Relaxed structures from a DFT study of In on Ga's site at the threading mixed (a+c) dislocation in GaN (P63mc)

They can include metastable forms and reference structures, such as a clean host or a free molecule. Learned potentials proposed many of the starting structures, and made any amorphous part.

The defect in the dipole's cell (Ga335InN336, charge -2), relaxed in r2SCAN:
672
Lattice="19.2073 -19.3712 2.4399 18.9034 19.3712 -3.2153 0 0 10.3674" pbc="T T T"
N 16.977 11.996 -1.854
N 21.717 9.217 -1.767
N 23.349 11.995 -1.779
N 20.187 11.986 -1.74
N 15.572 14.83 -1.698
Ga 13.68 10.185 -1.581
N 18.779 14.773 -1.612
N 21.953 14.763 -1.611
Ga 28.044 7.446 -1.497
Ga 26.454 10.161 -1.361
N 20.659 17.542 -1.398
N 17.488 17.583 -1.39
Ga 16.898 10.129 -1.273
Ga 15.355 12.949 -1.291
Ga 24.916 7.423 -1.195
Ga 23.304 10.159 -1.169
Ga 24.946 12.915 -1.171
Ga 26.623 4.713 -1.123
Ga 18.548 7.359 -1.141
Ga 21.759 7.391 -1.082
Ga 20.118 10.138 -1.138
Ga 18.585 12.905 -1.103
Ga 21.784 12.909 -1.07
Ga 20.334 4.619 -0.916
Ga 23.511 4.648 -0.94
Ga 17.196 15.705 -0.933
Ga 20.389 15.676 -0.903
Ga 28.596 2.076 -0.798
Ga 25.458 1.91 -0.705
Ga 19.104 18.457 -0.676
Ga 35.388 1.035 -0.581
Ga 32.215 1.277 -0.595
Ga 19.137 1.831 -0.631
Ga 22.298 1.869 -0.642
Ga 30.355 -0.536 -0.5
Ga 27.372 -0.82 -0.37
Ga 24.217 -0.89 -0.347
N 7.083 4.636 -0.282
N 32.571 4.794 -0.348
Ga 12.853 0.543 -0.129
Ga 34.175 3.799 -0.09
N 10.358 4.573 -0.119
N 8.855 7.38 -0.081
Ga 9.89 0.843 0.034
Ga 6.745 0.914 0.048
N 31.332 -4.385 0.058
Ga 3.586 0.924 0.069
N 10.511 10.174 0.051
Ga 29.504 -3.591 0.173
N 12.121 7.316 0.203
Ga 16.786 -3.794 0.316
Ga 5.45 3.696 0.269
Ga 8.66 3.667 0.33
N 29.561 4.793 0.283
N 13.728 4.407 0.404
Ga 7.208 6.466 0.445
N 27.984 7.468 0.443
N 13.726 10.172 0.394
Ga 31.288 -6.284 0.618
Ga 11.932 3.582 0.554
Ga 10.43 6.417 0.627
N 15.332 7.287 0.583
N 26.41 10.183 0.584
N 12.205 -4.772 0.733
Ga 31.197 4.061 0.736
N 16.922 10.132 0.694
N 15.382 12.973 0.676
Ga 15.396 -6.584 0.839
N 26.597 4.689 0.819
N 18.567 7.338 0.823
N 24.895 7.419 0.751
Ga 12.081 9.212 0.837
N 20.12 10.14 0.819
N 23.284 10.169 0.782
N 24.903 12.947 0.778
N 10.646 -7.437 0.894
N 17.126 4.51 0.922
Ga 29.61 6.596 0.899
N 21.762 7.379 0.873
N 18.582 12.924 0.857
N 21.76 12.932 0.883
N 20.359 4.587 1.044
N 23.521 4.626 1.012
Ga 13.676 6.299 1.009
Ga 13.685 12.069 1.035
N 17.15 15.741 1.018
Ga 13.844 -9.269 1.083
N 33.53 -1.609 1.094
Ga 28.021 9.27 1.072
N 20.347 15.712 1.05
N 7.558 -7.389 1.247
Ga 13.846 -4.057 1.191
Ga 33.165 -3.524 1.227
N 28.642 2.002 1.155
Ga 15.273 9.19 1.178
Ga 12.277 -6.584 1.344
N 9.235 -4.668 1.277
N 32.231 1.357 1.347
N 16.005 1.644 1.346
N 19.161 1.787 1.328
N 22.323 1.839 1.315
N 25.485 1.878 1.253
Ga 26.505 6.529 1.321
N 19.061 18.503 1.278
N 30.314 -0.547 1.432
N 35.377 1.054 1.377
Ga 28.2 3.83 1.413
Ga 16.95 6.411 1.399
Ga 18.506 9.212 1.408
Ga 24.881 9.249 1.35
Ga 16.926 12 1.373
Ga 10.694 -9.241 1.511
N 6.177 -4.609 1.511
Ga 20.187 6.458 1.548
Ga 23.371 6.482 1.522
Ga 21.716 9.23 1.463
Ga 20.158 11.985 1.487
Ga 23.344 11.994 1.455
Ga 15.418 14.828 1.453
N 11.207 -1.987 1.567
N 21.067 -0.958 1.648
N 24.226 -0.919 1.607
N 27.361 -0.851 1.578
Ga 15.593 3.522 1.574
Ga 18.711 14.756 1.602
Ga 21.915 14.751 1.617
N 8.07 -1.851 1.693
N 14.76 -1.364 1.702
N 17.894 -1.051 1.716
Ga 18.804 3.661 1.738
Ga 25.137 3.734 1.678
Ga 9.168 -6.506 1.791
N 4.916 -1.831 1.778
Ga 35.175 -0.839 1.813
N 12.833 0.57 1.801
Ga 21.994 3.703 1.763
N 34.146 3.878 1.844
Ga 17.438 17.542 1.839
Ga 20.614 17.519 1.827
Ga 10.836 -3.823 1.858
N 23.002 -3.707 1.917
N 26.194 -3.672 1.925
Ga 32.131 -0.587 1.928
N 19.856 -3.744 2.009
N 3.607 0.946 2.025
N 6.767 0.939 2.002
N 9.903 0.881 1.985
Ga 23.962 0.952 2.029
Ga 27.147 1.027 1.97
Ga 30.345 1.424 2.024
N 23.079 -14.722 2.13
N 24.799 -6.463 2.136
Ga 7.777 -3.708 2.146
N 29.447 -3.57 2.105
Ga 17.663 0.839 2.097
Ga 20.799 0.916 2.067
N 19.918 -14.702 2.208
N 24.825 -11.973 2.243
N 23.261 -9.226 2.246
N 21.61 -6.485 2.174
Ga 14.654 0.583 2.245
Ga 33.85 2.02 2.156
N 5.471 3.716 2.226
N 21.632 -11.974 2.272
N 26.475 -9.21 2.289
N 28.038 -6.42 2.256
N 16.762 -3.878 2.252
Ga 4.649 -3.69 2.274
Ga 25.869 -1.794 2.338
Ga 29.037 -1.682 2.31
N 8.688 3.696 2.292
N 16.793 -14.641 2.409
N 18.477 -11.96 2.444
N 20.088 -9.243 2.358
N 18.466 -6.534 2.37
Ga 19.546 -1.878 2.429
Ga 22.704 -1.836 2.361
Ga 12.879 -1.394 2.406
Ga 9.712 -1.002 2.391
N 7.22 6.473 2.404
Ga 16.388 -2.03 2.53
Ga 3.364 -0.921 2.511
Ga 6.533 -0.929 2.463
N 11.961 3.595 2.51
Ga 19.633 -18.437 2.555
N 16.934 -9.251 2.627
N 31.341 -6.37 2.578
Ga 24.64 -4.586 2.627
N 31.073 3.78 2.554
N 10.463 6.425 2.593
Ga 21.486 -15.677 2.739
Ga 21.474 -4.62 2.671
Ga 27.872 -4.516 2.722
Ga 11.566 1.705 2.712
Ga 5.22 1.85 2.722
Ga 8.391 1.819 2.728
N 15.335 -11.928 2.77
Ga 23.229 -7.37 2.823
N 15.336 -6.556 2.777
Ga 2.055 1.85 2.755
N 29.545 6.542 2.837
N 12.117 9.19 2.81
Ga 18.356 -15.651 2.864
Ga 23.224 -12.906 2.853
Ga 21.695 -10.149 2.934
Ga 24.87 -10.127 2.894
Ga 20.083 -7.407 2.945
Ga 26.434 -7.333 2.86
Ga 18.38 -4.68 2.853
Ga 7.098 4.608 2.94
Ga 32.677 4.691 2.897
Ga 20.068 -12.909 2.953
Ga 28.078 -10.122 3.006
N 13.785 -9.236 3.023
N 13.725 -3.777 3.009
N 13.74 6.299 2.987
N 27.972 9.243 3.013
N 13.715 12.089 3.004
Ga 18.551 -10.158 3.125
Ga 29.679 -7.289 3.077
Ga 10.363 4.535 3.094
Ga 8.839 7.364 3.137
N 15.309 9.183 3.15
Ga 16.941 -12.877 3.197
N 12.203 -11.892 3.217
Ga 16.965 -7.437 3.239
Ga 31.233 -4.478 3.203
N 33.07 -3.558 3.218
N 12.214 -6.526 3.283
Ga 15.315 -4.719 3.332
N 26.448 6.489 3.264
N 24.855 9.233 3.297
Ga 10.46 10.161 3.269
N 16.957 12.017 3.338
N 28.099 3.744 3.35
N 16.98 6.388 3.365
Ga 12.082 7.308 3.413
N 18.526 9.206 3.37
N 21.714 9.219 3.416
N 20.181 11.99 3.444
N 23.348 11.996 3.405
N 15.551 14.908 3.437
Ga 15.412 -10.14 3.461
N 10.637 -9.206 3.452
N 15.542 3.525 3.517
Ga 29.704 4.741 3.529
N 20.179 6.434 3.506
N 23.338 6.452 3.472
Ga 13.831 -12.8 3.618
N 25.066 3.685 3.624
Ga 13.767 4.431 3.641
Ga 13.672 10.201 3.606
N 18.781 14.779 3.558
N 21.953 14.765 3.569
Ga 13.839 -7.444 3.68
N 9.109 -6.463 3.734
N 18.765 3.628 3.697
N 21.942 3.662 3.717
Ga 28.044 7.445 3.687
N 10.739 -3.738 3.792
N 35.112 -0.815 3.756
Ga 15.296 7.312 3.793
Ga 26.454 10.161 3.823
N 20.66 17.546 3.782
N 17.496 17.601 3.797
Ga 12.265 -10.108 3.884
N 32.087 -0.583 3.863
N 27.068 0.981 3.928
Ga 16.888 10.143 3.91
Ga 15.333 13.016 3.882
Ga 12.353 -4.727 3.979
N 17.613 0.796 4.047
N 20.74 0.868 4.02
N 23.89 0.904 3.984
N 30.281 1.334 3.963
Ga 18.545 7.364 4.042
Ga 24.915 7.424 3.989
Ga 20.115 10.141 4.044
Ga 23.302 10.16 4.014
Ga 24.945 12.915 4.012
Ga 10.71 -7.418 4.139
N 7.711 -3.659 4.092
N 33.84 2.092 4.103
Ga 17.082 4.568 4.134
Ga 26.622 4.713 4.06
Ga 21.757 7.393 4.102
Ga 18.58 12.914 4.08
Ga 21.782 12.911 4.113
N 4.597 -3.649 4.224
N 14.616 0.553 4.179
Ga 23.509 4.65 4.243
Ga 17.209 15.718 4.241
N 22.636 -1.886 4.315
N 25.79 -1.842 4.292
Ga 33.449 -1.778 4.291
N 28.931 -1.747 4.26
N 12.825 -1.323 4.341
N 9.654 -0.951 4.35
Ga 20.332 4.621 4.267
Ga 20.393 15.68 4.276
N 19.486 -1.933 4.383
N 6.476 -0.882 4.418
Ga 28.589 2.074 4.386
N 19.647 -18.411 4.512
Ga 7.58 -7.388 4.488
Ga 9.261 -4.692 4.521
N 16.381 -2.11 4.48
N 3.315 -0.877 4.465
Ga 22.292 1.871 4.541
Ga 25.45 1.914 4.477
Ga 19.113 18.465 4.512
N 21.4 -4.666 4.621
N 24.555 -4.63 4.581
Ga 35.336 0.972 4.59
Ga 32.2 1.245 4.593
Ga 15.982 1.725 4.567
Ga 19.133 1.833 4.553
N 21.499 -15.657 4.693
Ga 6.163 -4.623 4.746
N 27.726 -4.578 4.662
Ga 30.309 -0.551 4.696
N 11.503 1.785 4.67
N 2.009 1.893 4.708
N 5.178 1.89 4.676
N 8.352 1.865 4.684
N 18.352 -15.628 4.812
N 23.226 -12.895 4.807
N 23.189 -7.395 4.777
N 26.402 -7.368 4.82
N 18.292 -4.74 4.797
Ga 11.153 -2.071 4.801
Ga 24.195 -0.885 4.836
Ga 27.329 -0.811 4.809
N 32.57 4.784 4.834
N 20.054 -12.897 4.902
N 21.67 -10.153 4.885
N 24.86 -10.135 4.851
N 20.027 -7.431 4.892
Ga 8.035 -1.882 4.92
Ga 14.731 -1.279 4.939
Ga 17.873 -0.987 4.939
Ga 21.041 -0.919 4.875
N 7.079 4.632 4.902
N 28.077 -10.152 4.969
N 29.641 -7.383 5.036
N 30.818 -4.624 4.983
Ga 4.879 -1.851 5.005
N 16.91 -12.855 5.138
N 18.511 -10.159 5.07
Ga 22.963 -3.676 5.146
Ga 12.851 0.543 5.055
Ga 34.17 3.777 5.091
N 10.357 4.571 5.065
N 8.85 7.371 5.104
N 16.892 -7.469 5.181
Ga 19.838 -3.705 5.243
Ga 26.119 -3.641 5.157
Ga 9.887 0.843 5.217
Ga 6.74 0.914 5.232
N 10.494 10.149 5.241
Ga 18.108 -17.494 5.278
N 15.193 -4.811 5.269
Ga 29.302 -3.582 5.274
Ga 3.576 0.921 5.253
Ga 19.96 -14.75 5.444
Ga 23.108 -14.752 5.36
N 15.356 -10.155 5.402
Ga 21.608 -6.461 5.406
Ga 24.778 -6.436 5.361
N 12.121 7.314 5.387
Ga 21.659 -11.99 5.506
Ga 24.833 -11.982 5.469
Ga 23.266 -9.218 5.476
Ga 26.461 -9.203 5.51
Ga 27.998 -6.389 5.463
Ga 16.781 -3.794 5.5
Ga 5.446 3.694 5.452
Ga 8.659 3.666 5.513
N 29.566 4.79 5.466
Ga 16.861 -14.704 5.649
N 13.766 -12.833 5.557
Ga 20.114 -9.237 5.595
N 13.763 -7.479 5.62
Ga 18.487 -6.507 5.611
N 13.728 4.406 5.588
Ga 7.204 6.461 5.63
N 27.986 7.466 5.627
N 13.734 10.17 5.577
Ga 18.526 -11.984 5.684
Ga 11.931 3.581 5.738
N 12.203 -10.135 5.823
Ga 31.195 -6.309 5.801
Ga 10.429 6.416 5.81
N 15.333 7.285 5.767
N 26.412 10.181 5.767
Ga 16.982 -9.264 5.869
N 12.204 -4.772 5.917
Ga 31.199 4.048 5.922
N 24.895 7.418 5.935
N 16.924 10.132 5.876
N 15.399 13.01 5.854
Ga 15.403 -11.969 6.012
Ga 15.394 -6.585 6.022
N 26.596 4.69 6.002
N 18.567 7.337 6.006
Ga 12.083 9.213 6.016
N 20.124 10.135 6.002
N 23.286 10.166 5.965
N 18.599 12.922 6.041
N 24.907 12.945 5.961
N 10.645 -7.438 6.078
N 17.125 4.509 6.105
Ga 29.612 6.593 6.082
N 21.762 7.377 6.056
N 21.769 12.929 6.067
N 33.559 -1.572 6.247
N 20.358 4.587 6.228
N 23.52 4.627 6.195
Ga 13.677 6.299 6.192
Ga 13.688 12.079 6.202
N 20.401 15.716 6.231
N 17.297 15.752 6.199
Ga 13.843 -9.27 6.267
N 28.639 2.006 6.337
Ga 28.022 9.268 6.255
N 7.557 -7.388 6.431
Ga 13.844 -4.057 6.376
N 25.477 1.884 6.435
Ga 15.275 9.188 6.36
Ga 12.273 -11.934 6.46
Ga 12.277 -6.584 6.527
N 9.234 -4.667 6.46
N 35.381 1.083 6.542
N 32.227 1.371 6.526
N 16.004 1.644 6.53
N 19.159 1.787 6.512
N 22.32 1.84 6.499
Ga 26.505 6.53 6.504
Ga 24.883 9.248 6.534
Ga 16.933 11.999 6.542
N 19.103 18.517 6.465
N 30.307 -0.532 6.624
Ga 28.201 3.833 6.595
Ga 16.95 6.41 6.582
Ga 18.508 9.21 6.591
Ga 21.719 9.227 6.646
Ga 23.35 11.99 6.638
Ga 10.693 -9.242 6.694
N 6.177 -4.608 6.693
Ga 20.187 6.458 6.732
Ga 23.371 6.482 6.706
Ga 20.168 11.977 6.669
Ga 15.624 14.838 6.713
Ga 33.291 -3.426 6.777
N 11.206 -1.986 6.751
N 21.061 -0.958 6.832
N 24.214 -0.917 6.791
N 27.332 -0.826 6.756
Ga 15.592 3.522 6.758
Ga 21.947 14.747 6.802
Ga 18.794 14.751 6.792
N 8.07 -1.85 6.876
N 14.758 -1.365 6.885
N 17.89 -1.051 6.901
Ga 18.804 3.66 6.922
Ga 21.993 3.703 6.947
Ga 25.135 3.737 6.862
Ga 9.168 -6.505 6.974
Ga 10.836 -3.822 7.041
N 4.916 -1.829 6.96
Ga 35.191 -0.802 6.99
N 12.832 0.571 6.985
N 34.146 3.884 7.026
Ga 20.641 17.521 7.012
Ga 17.483 17.557 7.013
N 22.983 -3.707 7.102
N 26.145 -3.668 7.118
Ga 32.135 -0.591 7.104
N 18.056 -17.449 7.228
N 19.848 -3.745 7.193
N 29.271 -3.5 7.195
N 3.608 0.948 7.207
N 6.767 0.941 7.186
N 9.902 0.882 7.168
Ga 23.959 0.954 7.213
Ga 27.138 1.042 7.155
Ga 30.346 1.43 7.209
N 23.073 -14.726 7.314
N 24.788 -6.464 7.32
Ga 7.777 -3.708 7.329
Ga 17.662 0.838 7.281
Ga 20.797 0.916 7.251
Ga 33.852 2.025 7.342
N 19.905 -14.716 7.392
N 24.822 -11.976 7.427
N 23.256 -9.23 7.43
N 21.604 -6.487 7.358
N 28.023 -6.413 7.436
N 16.759 -3.879 7.436
Ga 14.654 0.583 7.429
N 5.473 3.72 7.41
N 21.627 -11.98 7.456
N 20.085 -9.246 7.542
N 26.47 -9.214 7.473
Ga 4.65 -3.689 7.455
Ga 22.698 -1.836 7.546
Ga 25.858 -1.79 7.524
Ga 29 -1.649 7.484
N 8.688 3.698 7.476
N 16.785 -14.653 7.591
N 18.473 -11.966 7.628
N 18.463 -6.536 7.554
Ga 19.543 -1.878 7.613
Ga 12.879 -1.393 7.59
Ga 9.712 -1.001 7.574
Ga 6.533 -0.928 7.646
N 7.226 6.482 7.589
Ga 19.615 -18.447 7.739
Ga 16.386 -2.031 7.714
Ga 3.366 -0.919 7.694
N 11.961 3.597 7.694
N 31.074 3.787 7.743
N 16.933 -9.254 7.811
N 31.302 -6.451 7.773
Ga 24.617 -4.588 7.816
N 10.464 6.429 7.777
Ga 21.479 -15.682 7.923
Ga 21.464 -4.622 7.857
Ga 27.837 -4.506 7.9
Ga 11.565 1.706 7.896
Ga 8.391 1.821 7.912
Ga 2.058 1.854 7.938
Ga 5.221 1.853 7.906
Ga 18.34 -15.674 8.044
Ga 23.221 -12.909 8.037
N 15.335 -11.933 7.954
Ga 23.224 -7.374 8.006
Ga 26.428 -7.334 8.035
N 15.335 -6.558 7.961
Ga 18.375 -4.681 8.037
N 29.546 6.544 8.02
N 12.121 9.195 7.991
Ga 20.062 -12.917 8.136
Ga 21.691 -10.154 8.118
Ga 24.866 -10.129 8.077
Ga 20.079 -7.41 8.129
Ga 7.101 4.614 8.124
Ga 32.679 4.696 8.081
Ga 28.069 -10.134 8.193
N 13.785 -9.239 8.207
In 31.322 -4.252 8.153
N 13.726 -3.778 8.194
N 13.74 6.3 8.171
N 27.972 9.244 8.196
N 13.749 12.062 8.18
Ga 18.549 -10.162 8.309
Ga 29.661 -7.314 8.254
Ga 10.362 4.538 8.278
Ga 8.847 7.378 8.322
N 15.317 9.174 8.334
Ga 16.938 -12.886 8.38
N 12.205 -11.895 8.4
Ga 16.964 -7.439 8.423
N 26.449 6.489 8.448
N 12.215 -6.527 8.466
Ga 15.314 -4.72 8.516
N 28.101 3.746 8.533
N 16.982 6.384 8.549
N 24.856 9.232 8.481
Ga 10.485 10.194 8.453
Ga 15.412 -10.144 8.644
N 10.639 -9.208 8.635
Ga 12.081 7.311 8.596
N 18.533 9.198 8.553
N 33.559 -3.287 8.699
N 15.542 3.524 8.7
Ga 29.703 4.744 8.712
N 20.182 6.431 8.689
N 23.339 6.45 8.656
Ga 13.831 -12.809 8.8
N 25.069 3.683 8.809
Ga 13.766 4.431 8.824
Ga 13.839 -7.446 8.863
N 9.111 -6.464 8.917
N 35.232 -0.694 8.938
N 18.767 3.626 8.881
N 21.945 3.66 8.902
N 10.742 -3.739 8.976
N 32.145 -0.54 9.039
Ga 15.298 7.306 8.978
Ga 12.266 -10.111 9.067
N 27.082 0.978 9.116
N 30.294 1.35 9.149
Ga 12.354 -4.729 9.163
N 17.616 0.795 9.231
N 20.745 0.866 9.205
N 23.899 0.901 9.17
Ga 10.712 -7.42 9.322
N 7.719 -3.659 9.275
N 33.86 2.119 9.294
Ga 17.083 4.565 9.318
N 4.617 -3.648 9.406
N 28.992 -1.748 9.45
N 14.618 0.553 9.362
N 22.653 -1.886 9.501
N 25.826 -1.842 9.481
Ga 33.613 -1.609 9.515
N 12.827 -1.323 9.525
N 9.658 -0.95 9.533
N 19.494 -1.933 9.568
N 3.334 -0.873 9.648
N 6.485 -0.881 9.602
N 19.649 -18.403 9.695
Ga 7.583 -7.39 9.672
Ga 9.266 -4.693 9.705
N 16.385 -2.11 9.664
N 21.421 -4.662 9.808
N 24.611 -4.622 9.774
Ga 15.984 1.724 9.751
N 21.501 -15.653 9.876
Ga 6.175 -4.625 9.93
N 27.891 -4.556 9.877
N 11.505 1.785 9.854
N 2.024 1.9 9.891
N 5.185 1.893 9.86
N 8.356 1.866 9.868
N 18.354 -15.619 9.991
N 23.229 -12.891 9.991
N 24.867 -10.128 10.035
N 23.2 -7.389 9.961
N 26.425 -7.352 10.001
N 18.3 -4.738 9.981
Ga 11.156 -2.072 9.985
N 20.057 -12.892 10.084
N 21.674 -10.149 10.068
N 20.033 -7.428 10.076
Ga 8.041 -1.883 10.103
Ga 14.734 -1.279 10.123
Ga 17.878 -0.988 10.122
Ga 21.052 -0.921 10.059
N 28.093 -10.127 10.159
N 29.696 -7.311 10.23
Ga 4.891 -1.852 10.19
N 16.911 -12.852 10.321
N 18.513 -10.157 10.253
Ga 22.994 -3.676 10.331
Ga 26.199 -3.638 10.338
N 16.895 -7.467 10.365
Ga 19.85 -3.705 10.426
Ga 18.111 -17.482 10.458
Ga 23.11 -14.749 10.544
Ga 24.792 -6.433 10.547
N 15.197 -4.81 10.453
Ga 19.962 -14.746 10.626
N 15.357 -10.154 10.585
Ga 21.615 -6.459 10.59
N 13.767 -12.83 10.74
Ga 21.662 -11.986 10.689
Ga 24.837 -11.977 10.653
Ga 23.271 -9.214 10.66
Ga 26.468 -9.193 10.696
Ga 28.019 -6.389 10.661
Ga 16.862 -14.701 10.832
Ga 20.117 -9.235 10.779
N 13.765 -7.478 10.803
Ga 18.49 -6.506 10.794
Ga 18.528 -11.982 10.867
N 12.204 -10.134 11.006
Ga 16.984 -9.263 11.052
Ga 15.404 -11.967 11.195
Ga 12.274 -11.933 11.644
N 18.094 -17.409 12.412
